Relaxed structures from a DFT study of SiHCl3 adsorbed on bare CoSi2(111), ending in a Si-Co-Si trilayer

They can include metastable forms and reference structures, such as a clean host or a free molecule. Learned potentials proposed many of the starting structures, and made any amorphous part.

A slab (Cl3Co27HSi55), relaxed in r2SCAN+rVV10 with the first 27 atoms held:
86
Lattice="11.2586 0 0 -5.6293 9.7502 0 0 0 29" pbc="T T F"
Si 0 0 5
Si 3.753 0 5
Si 7.506 0 5
Si -1.876 3.25 5
Si 1.876 3.25 5
Si 5.629 3.25 5
Si -3.753 6.5 5
Si 0 6.5 5
Si 3.753 6.5 5
Co 0 2.167 5.766
Co 3.753 2.167 5.766
Co 7.506 2.167 5.766
Co -1.876 5.417 5.766
Co 1.876 5.417 5.766
Co 5.629 5.417 5.766
Co -3.753 8.667 5.766
Co 0 8.667 5.766
Co 3.753 8.667 5.766
Si 1.876 1.083 6.532
Si 5.629 1.083 6.532
Si 9.382 1.083 6.532
Si 0 4.333 6.532
Si 3.753 4.333 6.532
Si 7.506 4.333 6.532
Si -1.876 7.583 6.532
Si 1.876 7.583 6.532
Si 5.629 7.583 6.532
Si 0.006 2.16 8.041
Si 3.758 2.163 8.041
Si 7.512 2.163 8.041
Si -1.873 5.412 8.044
Si 1.885 5.412 8.044
Si 5.636 5.414 8.041
Si -3.75 8.665 8.041
Si 0.006 8.666 8.044
Si 3.762 8.666 8.041
Co 1.882 1.08 8.844
Co 5.635 1.082 8.844
Co 9.389 1.08 8.845
Co 0.006 4.327 8.842
Co 3.76 4.329 8.844
Co 7.51 4.33 8.845
Co -1.874 7.582 8.841
Co 1.885 7.583 8.842
Co 5.635 7.581 8.845
Si 7.511 -0.001 9.634
Si -1.872 3.246 9.636
Si 1.883 3.246 9.634
Si 5.635 3.247 9.64
Si -3.749 6.497 9.636
Si 0.005 6.497 9.615
Si 3.76 6.497 9.634
Si -5.624 9.747 9.64
Si -1.871 9.749 9.635
Si 1.887 1.077 11.139
Si 5.641 1.08 11.139
Si 9.395 1.078 11.14
Si 0.011 4.323 11.139
Si 3.767 4.326 11.139
Si 7.516 4.327 11.139
Si -1.868 7.58 11.138
Si 1.892 7.58 11.139
Si 5.642 7.579 11.14
Co -1.866 3.245 11.931
Co 1.887 3.244 11.929
Co 5.64 3.245 11.937
Co -3.743 6.495 11.931
Co 0.011 6.495 11.903
Co 3.764 6.495 11.929
Co -5.619 9.745 11.937
Co -1.866 9.746 11.93
Co 1.887 9.746 11.93
Si 0.008 2.164 12.592
Si 3.76 2.163 12.592
Si 7.513 2.163 12.592
Si -1.867 5.415 12.576
Si 1.883 5.415 12.573
Si 5.637 5.414 12.592
Si -3.745 8.663 12.593
Si 0.008 8.662 12.574
Si 3.76 8.663 12.591
Cl 0.092 4.6 15.896
Cl -1.59 7.466 15.916
Cl 1.731 7.488 15.89
Si 0.083 6.516 16.571
H 0.094 6.513 18.037

A slab (Cl3Co27HSi55), relaxed in r2SCAN+rVV10 with the first 27 atoms held:
86
Lattice="11.2586 0 0 -5.6293 9.7502 0 0 0 29" pbc="T T F"
Si 0 0 5
Si 3.753 0 5
Si 7.506 0 5
Si -1.876 3.25 5
Si 1.876 3.25 5
Si 5.629 3.25 5
Si -3.753 6.5 5
Si 0 6.5 5
Si 3.753 6.5 5
Co 0 2.167 5.766
Co 3.753 2.167 5.766
Co 7.506 2.167 5.766
Co -1.876 5.417 5.766
Co 1.876 5.417 5.766
Co 5.629 5.417 5.766
Co -3.753 8.667 5.766
Co 0 8.667 5.766
Co 3.753 8.667 5.766
Si 1.876 1.083 6.532
Si 5.629 1.083 6.532
Si 9.382 1.083 6.532
Si 0 4.333 6.532
Si 3.753 4.333 6.532
Si 7.506 4.333 6.532
Si -1.876 7.583 6.532
Si 1.876 7.583 6.532
Si 5.629 7.583 6.532
Si 0.008 2.166 8.042
Si 3.758 2.163 8.039
Si 7.508 2.166 8.042
Si -1.871 5.413 8.04
Si 1.881 5.409 8.042
Si 5.636 5.409 8.042
Si -3.744 8.664 8.042
Si 0.001 8.664 8.042
Si 3.758 8.663 8.046
Co 1.885 1.082 8.843
Co 5.631 1.082 8.843
Co 9.387 1.084 8.842
Co 0.005 4.33 8.846
Co 3.758 4.326 8.843
Co 7.512 4.33 8.846
Co -1.871 7.579 8.846
Co 1.878 7.578 8.842
Co 5.638 7.578 8.842
Si -1.871 3.249 9.64
Si 1.881 3.247 9.64
Si 5.635 3.247 9.639
Si -3.746 6.495 9.64
Si 0.003 6.495 9.64
Si 3.758 6.495 9.621
Si -5.623 9.748 9.621
Si -1.872 9.746 9.639
Si 1.879 9.748 9.621
Si 1.891 1.079 11.138
Si 5.636 1.078 11.138
Si 9.393 1.082 11.138
Si 0.01 4.327 11.141
Si 3.763 4.322 11.138
Si 7.517 4.327 11.141
Si -1.866 7.576 11.141
Si 1.882 7.574 11.138
Si 5.645 7.574 11.139
Co -1.867 3.244 11.939
Co 1.886 3.244 11.937
Co 5.638 3.244 11.936
Co -3.743 6.494 11.939
Co 0.009 6.494 11.939
Co 3.762 6.492 11.91
Co -5.618 9.745 11.91
Co -1.867 9.745 11.937
Co 1.884 9.745 11.91
Si 0.006 2.16 12.588
Si 3.759 2.162 12.596
Si 7.512 2.16 12.588
Si -1.87 5.412 12.598
Si 1.884 5.413 12.588
Si 5.634 5.413 12.587
Si -3.748 8.663 12.588
Si 0.008 8.663 12.588
Si 3.759 8.662 12.552
Cl 9.391 0.813 15.933
Cl 2.101 7.688 15.943
Cl 5.421 7.686 15.931
Si 3.764 8.647 16.609
H 3.77 8.649 18.075

A slab (Cl3Co27HSi55), relaxed in r2SCAN+rVV10 with the first 27 atoms held:
86
Lattice="11.2586 0 0 -5.6293 9.7502 0 0 0 29" pbc="T T F"
Si 0 0 5
Si 3.753 0 5
Si 7.506 0 5
Si -1.876 3.25 5
Si 1.876 3.25 5
Si 5.629 3.25 5
Si -3.753 6.5 5
Si 0 6.5 5
Si 3.753 6.5 5
Co 0 2.167 5.766
Co 3.753 2.167 5.766
Co 7.506 2.167 5.766
Co -1.876 5.417 5.766
Co 1.876 5.417 5.766
Co 5.629 5.417 5.766
Co -3.753 8.667 5.766
Co 0 8.667 5.766
Co 3.753 8.667 5.766
Si 1.876 1.083 6.532
Si 5.629 1.083 6.532
Si 9.382 1.083 6.532
Si 0 4.333 6.532
Si 3.753 4.333 6.532
Si 7.506 4.333 6.532
Si -1.876 7.583 6.532
Si 1.876 7.583 6.532
Si 5.629 7.583 6.532
Si 0.003 2.167 8.041
Si 3.758 2.166 8.043
Si 7.513 2.167 8.041
Si -1.871 5.409 8.04
Si 1.882 5.412 8.04
Si 5.636 5.412 8.04
Si -3.749 8.661 8.043
Si 0.006 8.661 8.044
Si 3.758 8.663 8.042
Co 1.879 1.082 8.841
Co 5.636 1.082 8.841
Co 9.387 1.082 8.843
Co 0.005 4.331 8.845
Co 3.759 4.331 8.844
Co 7.512 4.331 8.845
Co -1.872 7.575 8.842
Co 1.882 7.578 8.844
Co 5.634 7.578 8.844
Si -1.871 3.248 9.64
Si 1.882 3.249 9.636
Si 5.635 3.249 9.636
Si -3.749 6.495 9.64
Si 0.005 6.496 9.64
Si 3.758 6.496 9.638
Si -5.626 9.746 9.629
Si -1.872 9.746 9.616
Si 1.882 9.746 9.629
Si 1.885 1.079 11.139
Si 5.642 1.079 11.139
Si 9.393 1.08 11.138
Si 0.01 4.328 11.141
Si 3.764 4.327 11.139
Si 7.517 4.328 11.141
Si -1.866 7.571 11.136
Si 1.888 7.574 11.139
Si 5.639 7.574 11.139
Co -1.867 3.246 11.937
Co 1.886 3.245 11.931
Co 5.639 3.244 11.932
Co -3.744 6.494 11.938
Co 0.009 6.494 11.938
Co 3.762 6.493 11.935
Co -5.622 9.745 11.921
Co -1.867 9.744 11.903
Co 1.887 9.745 11.921
Si 0.007 2.162 12.591
Si 3.759 2.159 12.582
Si 7.511 2.162 12.591
Si -1.871 5.414 12.6
Si 1.883 5.413 12.595
Si 5.635 5.413 12.595
Si -3.747 8.665 12.571
Si 0.006 8.665 12.571
Si 3.759 8.663 12.585
H -1.906 8.113 15.253
Cl 2.122 0.662 15.928
Cl 5.44 0.567 15.95
Si -1.882 9.222 16.215
Cl -1.916 8.482 18.104

A slab (Cl3Co27HSi55), relaxed in r2SCAN+rVV10 with the first 27 atoms held:
86
Lattice="11.2586 0 0 -5.6293 9.7502 0 0 0 29" pbc="T T F"
Si 0 0 5
Si 3.753 0 5
Si 7.506 0 5
Si -1.876 3.25 5
Si 1.876 3.25 5
Si 5.629 3.25 5
Si -3.753 6.5 5
Si 0 6.5 5
Si 3.753 6.5 5
Co 0 2.167 5.766
Co 3.753 2.167 5.766
Co 7.506 2.167 5.766
Co -1.876 5.417 5.766
Co 1.876 5.417 5.766
Co 5.629 5.417 5.766
Co -3.753 8.667 5.766
Co 0 8.667 5.766
Co 3.753 8.667 5.766
Si 1.876 1.083 6.532
Si 5.629 1.083 6.532
Si 9.382 1.083 6.532
Si 0 4.333 6.532
Si 3.753 4.333 6.532
Si 7.506 4.333 6.532
Si -1.876 7.583 6.532
Si 1.876 7.583 6.532
Si 5.629 7.583 6.532
Si 0.008 2.166 8.042
Si 3.758 2.163 8.039
Si 7.508 2.166 8.042
Si -1.871 5.413 8.04
Si 1.88 5.41 8.041
Si 5.635 5.41 8.042
Si -3.744 8.664 8.042
Si 0.002 8.664 8.041
Si 3.757 8.663 8.045
Co 1.884 1.081 8.843
Co 5.631 1.081 8.843
Co 9.387 1.083 8.842
Co 0.005 4.33 8.847
Co 3.758 4.327 8.843
Co 7.511 4.33 8.845
Co -1.871 7.579 8.847
Co 1.877 7.577 8.841
Co 5.637 7.578 8.842
Si -1.872 3.249 9.639
Si 1.88 3.247 9.639
Si 5.635 3.247 9.638
Si -3.746 6.495 9.64
Si 0.002 6.495 9.642
Si 3.757 6.495 9.622
Si -5.623 9.748 9.622
Si -1.872 9.746 9.639
Si 1.879 9.747 9.622
Si 1.89 1.079 11.138
Si 5.636 1.078 11.138
Si 9.393 1.082 11.138
Si 0.009 4.327 11.142
Si 3.762 4.323 11.138
Si 7.517 4.327 11.14
Si -1.866 7.576 11.142
Si 1.881 7.573 11.136
Si 5.644 7.574 11.138
Co -1.868 3.244 11.937
Co 1.885 3.243 11.936
Co 5.638 3.244 11.935
Co -3.744 6.494 11.938
Co 0.008 6.494 11.941
Co 3.761 6.492 11.912
Co -5.617 9.746 11.912
Co -1.868 9.744 11.936
Co 1.883 9.744 11.911
Si 3.761 8.664 12.547
Si 0.005 2.16 12.59
Si 3.758 2.162 12.595
Si 7.511 2.161 12.586
Si -1.872 5.412 12.597
Si 1.884 5.413 12.59
Si 5.634 5.413 12.586
Si -3.75 8.663 12.59
Si 0.007 8.664 12.59
H 2.296 7.832 15.294
Cl 9.05 0.642 15.985
Cl 5.073 7.519 15.991
Si 3.252 8.384 16.262
Cl 2.601 8.014 18.147

A slab (Cl3Co27HSi55), relaxed in r2SCAN+rVV10 with the first 27 atoms held:
86
Lattice="11.2586 0 0 -5.6293 9.7502 0 0 0 29" pbc="T T F"
Si 0 0 5
Si 3.753 0 5
Si 7.506 0 5
Si -1.876 3.25 5
Si 1.876 3.25 5
Si 5.629 3.25 5
Si -3.753 6.5 5
Si 0 6.5 5
Si 3.753 6.5 5
Co 0 2.167 5.766
Co 3.753 2.167 5.766
Co 7.506 2.167 5.766
Co -1.876 5.417 5.766
Co 1.876 5.417 5.766
Co 5.629 5.417 5.766
Co -3.753 8.667 5.766
Co 0 8.667 5.766
Co 3.753 8.667 5.766
Si 1.876 1.083 6.532
Si 5.629 1.083 6.532
Si 9.382 1.083 6.532
Si 0 4.333 6.532
Si 3.753 4.333 6.532
Si 7.506 4.333 6.532
Si -1.876 7.583 6.532
Si 1.876 7.583 6.532
Si 5.629 7.583 6.532
Si 7.481 2.148 8.037
Si 0.007 2.164 8.044
Si 3.764 2.165 8.035
Si -1.88 5.42 8.048
Si 1.898 5.415 8.042
Si 5.634 5.4 8.034
Si -3.747 8.665 8.039
Si 0.012 8.681 8.041
Si 3.746 8.675 8.029
Co 9.371 1.087 8.824
Co 0.007 4.339 8.829
Co 7.499 4.305 8.845
Co 1.89 7.586 8.837
Co 5.627 7.582 8.817
Co 1.9 1.071 8.854
Co 5.612 1.086 8.891
Co 3.78 4.32 8.866
Co -1.869 7.602 8.866
Si 7.5 6.491 9.537
Si -1.867 3.247 9.62
Si 1.885 3.251 9.59
Si 0.015 6.503 9.621
Si 3.75 6.492 9.625
Si 1.875 9.749 9.643
Si 5.625 9.748 9.558
Si 3.756 0.001 9.7
Si 5.642 3.241 9.704
Si 1.856 1.059 11.139
Si 9.383 1.081 11.102
Si 0.023 4.338 11.116
Si 3.776 4.329 11.15
Si 7.517 4.296 11.132
Si 1.905 7.581 11.12
Si 5.598 7.571 11.088
Si 5.611 1.088 11.184
Si -1.847 7.614 11.166
Co -3.73 6.484 11.794
Co 5.611 9.732 11.836
Co 7.494 0.006 11.945
Co 1.893 3.236 11.875
Co -1.85 3.256 11.923
Co 0.015 6.51 11.916
Co 3.761 6.489 11.941
Co 5.682 3.261 12.079
Co 3.737 0.011 12.151
Si 0.007 2.153 12.533
Si -1.849 5.419 12.527
Si 5.666 5.503 12.497
Si -3.84 8.594 12.512
Si 7.622 2.13 12.572
Si 3.702 2.186 12.573
Si 1.867 5.414 12.575
Si 0.054 8.641 12.575
Si 3.74 8.669 12.58
H -3.821 8.487 14.118
Cl 4.879 2.901 14.27
Si -2.364 9.503 14.258
Cl 2.271 1.065 15.495
Cl -1.418 8.237 15.574

A slab (Cl3Co27HSi55), relaxed in rev-vdW-DF2 with the first 27 atoms held:
86
Lattice="11.3464 0 0 -5.6732 9.8263 0 0 0 29.2262" pbc="T T F"
Si 0 0 5.039
Si 3.782 0 5.039
Si 7.564 0 5.039
Si -1.891 3.275 5.039
Si 1.891 3.275 5.039
Si 5.673 3.275 5.039
Si -3.782 6.551 5.039
Si 0 6.551 5.039
Si 3.782 6.551 5.039
Co 0 2.184 5.811
Co 3.782 2.184 5.811
Co 7.565 2.184 5.811
Co -1.891 5.459 5.811
Co 1.891 5.459 5.811
Co 5.673 5.459 5.811
Co -3.782 8.735 5.811
Co 0 8.735 5.811
Co 3.782 8.735 5.811
Si 1.891 1.091 6.583
Si 5.673 1.091 6.583
Si 9.455 1.091 6.583
Si 0 4.367 6.583
Si 3.782 4.367 6.583
Si 7.564 4.367 6.583
Si -1.891 7.642 6.583
Si 1.891 7.642 6.583
Si 5.673 7.642 6.583
Si 0.004 2.177 8.102
Si 3.786 2.181 8.102
Si 7.569 2.181 8.102
Si -1.889 5.455 8.105
Si 1.897 5.455 8.105
Si 5.678 5.457 8.102
Si -3.781 8.733 8.102
Si 0.004 8.734 8.105
Si 3.79 8.734 8.102
Co 1.895 1.089 8.917
Co 5.678 1.091 8.917
Co 9.46 1.089 8.917
Co 0.004 4.361 8.914
Co 3.788 4.364 8.917
Co 7.567 4.364 8.917
Co -1.89 7.642 8.914
Co 1.899 7.642 8.914
Co 5.678 7.641 8.917
Si -1.888 3.272 9.726
Si 1.897 3.272 9.726
Si 5.678 3.273 9.731
Si -3.779 6.548 9.726
Si 0.004 6.548 9.709
Si 3.788 6.548 9.727
Si -5.669 9.823 9.731
Si -1.887 9.825 9.726
Si 1.896 9.825 9.726
Si 1.899 1.086 11.233
Si 5.682 1.088 11.233
Si 9.465 1.086 11.233
Si 0.009 4.358 11.231
Si 3.793 4.361 11.233
Si 7.572 4.361 11.233
Si -1.885 7.639 11.231
Si 1.904 7.639 11.231
Si 5.682 7.638 11.233
Co -1.884 3.27 12.039
Co 1.899 3.27 12.039
Co 5.681 3.271 12.045
Co -3.775 6.546 12.038
Co 0.008 6.546 12.014
Co 3.791 6.546 12.039
Co -5.665 9.822 12.044
Co -1.884 9.822 12.038
Co 1.899 9.822 12.039
Si 0.005 2.182 12.733
Si 3.787 2.181 12.733
Si 7.569 2.181 12.733
Si -1.885 5.457 12.717
Si 1.894 5.457 12.718
Si 5.678 5.456 12.733
Si -3.776 8.731 12.732
Si 0.005 8.73 12.717
Si 3.786 8.731 12.733
Cl -0.012 4.621 16.045
Cl -1.679 7.518 16.041
Cl 1.665 7.516 16.054
Si -0.011 6.551 16.725
H -0.017 6.55 18.201

A slab (Cl3Co27HSi55), relaxed in vdW-DF2 with the first 27 atoms held:
86
Lattice="11.6053 0 0 -5.8027 10.0505 0 0 0 29.8932" pbc="T T F"
Si 0 0 5.154
Si 3.869 0 5.154
Si 7.737 0 5.154
Si -1.934 3.35 5.154
Si 1.934 3.35 5.154
Si 5.802 3.35 5.154
Si -3.869 6.7 5.154
Si 0 6.7 5.154
Si 3.869 6.7 5.154
Co 0 2.234 5.944
Co 3.869 2.234 5.944
Co 7.737 2.234 5.944
Co -1.934 5.584 5.944
Co 1.934 5.584 5.944
Co 5.802 5.584 5.944
Co -3.869 8.934 5.944
Co 0 8.934 5.944
Co 3.869 8.934 5.944
Si 1.934 1.116 6.733
Si 5.802 1.116 6.733
Si 9.671 1.116 6.733
Si 0 4.466 6.733
Si 3.869 4.466 6.733
Si 7.737 4.466 6.733
Si -1.934 7.817 6.733
Si 1.934 7.817 6.733
Si 5.802 7.817 6.733
Si 0.005 2.227 8.28
Si 3.873 2.23 8.281
Si 7.743 2.23 8.281
Si -1.93 5.58 8.283
Si 1.941 5.58 8.283
Si 5.808 5.581 8.281
Si -3.866 8.932 8.28
Si 0.005 8.932 8.283
Si 3.877 8.932 8.28
Co 1.939 1.113 9.126
Co 5.808 1.115 9.126
Co 9.677 1.113 9.126
Co 0.005 4.46 9.122
Co 3.875 4.463 9.126
Co 7.741 4.463 9.126
Co -1.932 7.816 9.122
Co 1.942 7.816 9.122
Co 5.808 7.815 9.126
Si -1.93 3.346 9.968
Si 1.94 3.346 9.968
Si 5.808 3.347 9.972
Si -3.864 6.697 9.968
Si 0.005 6.697 9.951
Si 3.875 6.697 9.968
Si -5.798 10.047 9.973
Si -1.929 10.048 9.968
Si 1.94 10.049 9.968
Si 1.944 1.109 11.502
Si 5.814 1.111 11.501
Si 9.684 1.109 11.502
Si 0.012 4.456 11.499
Si 3.881 4.459 11.501
Si 7.747 4.459 11.501
Si -1.926 7.812 11.499
Si 1.949 7.812 11.499
Si 5.814 7.812 11.502
Co -1.925 3.342 12.324
Co 1.944 3.342 12.324
Co 5.813 3.344 12.33
Co -3.86 6.695 12.324
Co 0.01 6.694 12.3
Co 3.88 6.695 12.324
Co -5.793 10.044 12.33
Co -1.925 10.046 12.324
Co 1.946 10.046 12.324
Si -1.929 5.58 13.041
Si 1.939 5.58 13.041
Si 0.005 8.93 13.041
Si 0.005 2.232 13.059
Si 3.874 2.231 13.058
Si 7.741 2.231 13.058
Si 5.808 5.58 13.058
Si -3.862 8.93 13.059
Si 3.872 8.93 13.059
Cl 0.01 4.742 16.511
Cl -1.683 7.667 16.512
Cl 1.697 7.67 16.507
Si 0.009 6.694 17.192
H 0.011 6.694 18.655

A slab (Cl3Co27HSi55), relaxed in rev-vdW-DF2 with the first 27 atoms held:
86
Lattice="11.3464 0 0 -5.6732 9.8263 0 0 0 29.2262" pbc="T T F"
Si 0 0 5.039
Si 3.782 0 5.039
Si 7.564 0 5.039
Si -1.891 3.275 5.039
Si 1.891 3.275 5.039
Si 5.673 3.275 5.039
Si -3.782 6.551 5.039
Si 0 6.551 5.039
Si 3.782 6.551 5.039
Co 0 2.184 5.811
Co 3.782 2.184 5.811
Co 7.565 2.184 5.811
Co -1.891 5.459 5.811
Co 1.891 5.459 5.811
Co 5.673 5.459 5.811
Co -3.782 8.735 5.811
Co 0 8.735 5.811
Co 3.782 8.735 5.811
Si 1.891 1.091 6.583
Si 5.673 1.091 6.583
Si 9.455 1.091 6.583
Si 0 4.367 6.583
Si 3.782 4.367 6.583
Si 7.564 4.367 6.583
Si -1.891 7.642 6.583
Si 1.891 7.642 6.583
Si 5.673 7.642 6.583
Si 0.006 2.183 8.107
Si 3.793 2.183 8.096
Si 7.536 2.163 8.097
Si 5.678 5.439 8.096
Si -1.894 5.463 8.11
Si 1.912 5.457 8.104
Si -3.777 8.732 8.103
Si 0.012 8.749 8.104
Si 3.772 8.745 8.091
Co 1.914 1.08 8.923
Co 9.441 1.099 8.895
Co 7.559 4.334 8.915
Co 0.007 4.375 8.901
Co 3.81 4.353 8.939
Co 1.904 7.646 8.91
Co 5.668 7.638 8.885
Co -1.883 7.663 8.942
Co 5.654 1.093 8.967
Si 7.557 6.539 9.616
Si 5.667 9.824 9.637
Si 7.562 0 9.731
Si -1.879 3.273 9.71
Si 1.899 3.277 9.681
Si 3.777 6.541 9.71
Si 0.016 6.553 9.71
Si 3.783 0.003 9.789
Si 5.686 3.266 9.792
Si 1.866 1.069 11.225
Si 9.457 1.091 11.194
Si 7.578 4.331 11.222
Si 0.027 4.374 11.208
Si 3.808 4.365 11.242
Si 1.922 7.64 11.213
Si 5.636 7.626 11.173
Si 5.652 1.098 11.283
Si -1.86 7.681 11.264
Co -3.757 6.535 11.889
Co 5.653 9.805 11.931
Co -1.86 3.283 12.031
Co 1.908 3.262 11.983
Co 3.787 6.539 12.047
Co 0.016 6.563 12.025
Co 7.552 0.008 12.052
Co 5.732 3.29 12.178
Co 3.762 0.019 12.263
Si 5.711 5.55 12.631
Si -3.877 8.657 12.627
Si 7.686 2.15 12.705
Si 0.011 2.169 12.673
Si 3.727 2.211 12.695
Si -1.864 5.463 12.662
Si 1.88 5.454 12.718
Si 0.055 8.708 12.708
Si 3.771 8.736 12.713
H -3.837 8.547 14.248
Cl 4.94 2.927 14.4
Si -2.386 9.591 14.385
Cl 2.264 1.079 15.626
Cl -1.415 8.331 15.717

A slab (Cl3Co27HSi55), relaxed in vdW-DF2 with the first 27 atoms held:
86
Lattice="11.6053 0 0 -5.8027 10.0505 0 0 0 29.8932" pbc="T T F"
Si 0 0 5.154
Si 3.869 0 5.154
Si 7.737 0 5.154
Si -1.934 3.35 5.154
Si 1.934 3.35 5.154
Si 5.802 3.35 5.154
Si -3.869 6.7 5.154
Si 0 6.7 5.154
Si 3.869 6.7 5.154
Co 0 2.234 5.944
Co 3.869 2.234 5.944
Co 7.737 2.234 5.944
Co -1.934 5.584 5.944
Co 1.934 5.584 5.944
Co 5.802 5.584 5.944
Co -3.869 8.934 5.944
Co 0 8.934 5.944
Co 3.869 8.934 5.944
Si 1.934 1.116 6.733
Si 5.802 1.116 6.733
Si 9.671 1.116 6.733
Si 0 4.466 6.733
Si 3.869 4.466 6.733
Si 7.737 4.466 6.733
Si -1.934 7.817 6.733
Si 1.934 7.817 6.733
Si 5.802 7.817 6.733
Si 0.019 2.236 8.29
Si 3.879 2.241 8.272
Si 7.692 2.199 8.28
Si -1.923 5.595 8.293
Si 1.961 5.586 8.281
Si 5.814 5.561 8.275
Si -3.859 8.934 8.278
Si 0.02 8.942 8.28
Si 3.859 8.955 8.269
Co 1.967 1.104 9.148
Co 9.655 1.136 9.093
Co 7.744 4.424 9.11
Co 0.019 4.478 9.108
Co 3.902 4.46 9.145
Co 1.957 7.822 9.118
Co 5.795 7.818 9.084
Co 5.763 1.103 9.196
Co -1.919 7.842 9.186
Si 11.593 0.002 9.832
Si 7.716 6.68 9.784
Si -1.908 3.352 9.938
Si 1.951 3.357 9.924
Si 3.873 6.697 9.94
Si 7.743 0.004 9.955
Si 5.823 3.34 10.009
Si 0.031 6.701 9.95
Si 3.86 0.001 10.067
Si 5.796 7.811 11.435
Si 1.924 1.095 11.516
Si 9.671 1.131 11.451
Si 7.769 4.427 11.473
Si 0.052 4.485 11.473
Si 3.911 4.479 11.502
Si 1.993 7.82 11.475
Si 5.756 1.113 11.575
Si -1.875 7.899 11.583
Co -3.803 6.687 12.081
Co 5.784 10.048 12.154
Co 7.725 0.022 12.324
Co 1.973 3.345 12.277
Co -1.885 3.368 12.308
Co 0.044 6.726 12.316
Co 3.905 6.7 12.327
Co 5.877 3.364 12.41
Co 3.835 0.029 12.693
Si 5.878 5.683 12.898
Si 0.024 2.237 12.975
Si 7.883 2.213 13.004
Si 3.837 2.301 13.023
Si -1.877 5.586 12.95
Si 1.946 5.59 13.039
Si -3.987 8.84 12.988
Si 0.087 8.911 13.031
Si 3.858 8.95 12.999
H -4.325 8.526 14.43
Cl 5.009 3.04 14.818
Si -2.319 9.907 14.833
Cl 2.26 1.02 16.077
Cl -1.526 8.506 16.178
